Relaxed crystal structures

Mg2AlTaN4 (P2/c), relaxed in r2SCAN:
{"group": "P2/c", "cell": {"a": 5.294, "b": 6.045, "c": 5.221, "beta": 108.87}, "sites": [["Ta", "2e", 0, 0.1412, 0.25], ["Al", "2e", 0, 0.6241, 0.25], ["Mg", "2f", 0.5, 0.3829, 0.25], ["Mg", "2f", 0.5, 0.8719, 0.25], ["N", "4g", 0.2278, 0.3767, 0.4959], ["N", "4g", 0.2304, 0.873, 0.4921]]}

Mg3SnTaN5 (C2/m), relaxed in r2SCAN:
{"group": "C2/m", "cell": {"a": 5.399, "b": 15.627, "c": 5.403, "beta": 109.21}, "sites": [["Mg", "2a", 0, 0, 0], ["Sn", "4g", 0, 0.1975, 0], ["Ta", "4g", 0, 0.4034, 0], ["Mg", "2d", 0, 0.5, 0.5], ["Mg", "4h", 0, 0.0994, 0.5], ["Mg", "4h", 0, 0.3004, 0.5], ["N", "4i", 0.2273, 0.5, 0.233], ["N", "8j", 0.2443, 0.3032, 0.2391], ["N", "8j", 0.2594, 0.1014, 0.2367]]}

Zn2Al2TaN5 (Cmc21), relaxed in r2SCAN:
{"group": "Cmc2_1", "cell": {"a": 16.137, "b": 5.582, "c": 5.184}, "sites": [["Ta", "4a", 0, 0.1741, 0.497], ["Zn", "8b", 0.1121, 0.3311, -0.0051], ["Al", "8b", 0.2045, 0.1631, 0.4916], ["N", "4a", 0, 0.1583, 0.8755], ["N", "8b", 0.1021, 0.3205, 0.3896], ["N", "8b", 0.2083, 0.1505, 0.8567]]}

Mg2TaN3 (P31), relaxed in r2SCAN:
{"group": "P3_1", "cell": {"a": 5.353, "c": 7.545}, "sites": [["Ta", "3a", 0.2225, 0.1039, 0.022], ["Mg", "3a", 0.8865, 0.4359, 0.0019], ["Mg", "3a", 0.5485, 0.7748, 0.0047], ["N", "3a", 0.5468, 0.1098, 0.1638], ["N", "3a", 0.2109, 0.4201, 0.1657], ["N", "3a", 0.9049, 0.8058, 0.1676]]}

Ca2Mg4Ta3N9 (P1), relaxed in r2SCAN:
{"group": "P1", "cell": {"a": 5.548, "b": 5.553, "c": 7.771, "alpha": 90.81, "beta": 90.46, "gamma": 120.11}, "sites": [["Ta", "1a", 0.2225, 0.1039, 0.035], ["Ta", "1a", 0.9286, 0.1424, 0.3639], ["Ta", "1a", 0.9158, 0.8107, 0.6848], ["Ca", "1a", 0.8976, 0.4455, -0.0015], ["Ca", "1a", 0.5571, 0.7822, 0.0026], ["Mg", "1a", 0.5853, 0.4657, 0.3395], ["Mg", "1a", 0.5694, 0.1418, 0.6583], ["Mg", "1a", 0.2516, 0.7958, 0.3426], ["Mg", "1a", 0.26, 0.4786, 0.6642], ["N", "1a", 0.5437, 0.1249, 0.1698], ["N", "1a", 0.2266, 0.4158, 0.1748], ["N", "1a", 0.9341, 0.8279, 0.1739], ["N", "1a", 0.924, 0.4567, 0.4897], ["N", "1a", 0.6134, 0.8223, 0.4907], ["N", "1a", 0.2193, 0.1243, 0.4983], ["N", "1a", 0.6051, 0.4936, 0.799], ["N", "1a", 0.2346, 0.8268, 0.821], ["N", "1a", 0.943, 0.1148, 0.8308]]}

Zn2Al2TaN5 (P21), relaxed in r2SCAN:
{"group": "P2_1", "cell": {"a": 5.617, "b": 5.154, "c": 8.522, "beta": 109.28}, "sites": [["Ta", "2a", 0.067, 0.5, 0.8015], ["Zn", "2a", 0.6656, 0.4983, -0.0042], ["Al", "2a", 0.2784, 0.4966, 0.2101], ["Zn", "2a", 0.8576, 0.4958, 0.4022], ["Al", "2a", 0.4676, 0.5025, 0.5923], ["N", "2a", 0.0459, 0.8746, 0.8007], ["N", "2a", 0.6758, 0.8966, -0.0089], ["N", "2a", 0.2705, 0.8665, 0.2178], ["N", "2a", 0.843, 0.8964, 0.3892], ["N", "2a", 0.4838, 0.8673, 0.5989]]}

Zn2Al2TaN5 (Cc), relaxed in r2SCAN:
{"group": "Cc", "cell": {"a": 5.582, "b": 15.999, "c": 6.445, "beta": 126.14}, "sites": [["Ta", "4a", 0, 0.9012, 0], ["Zn", "4a", 0.4995, -0.002, -0.0015], ["Al", "4a", -0.0026, 0.1053, -0.0029], ["Zn", "4a", 0.5052, 0.2013, -0.0051], ["Al", "4a", 0.0012, 0.2965, 0.0027], ["N", "4a", 0.2299, 0.9004, 0.3706], ["N", "4a", 0.7742, -0.0047, 0.3886], ["N", "4a", 0.2409, 0.1087, 0.3661], ["N", "4a", 0.7408, 0.1937, 0.3853], ["N", "4a", 0.2589, 0.2992, 0.3651]]}
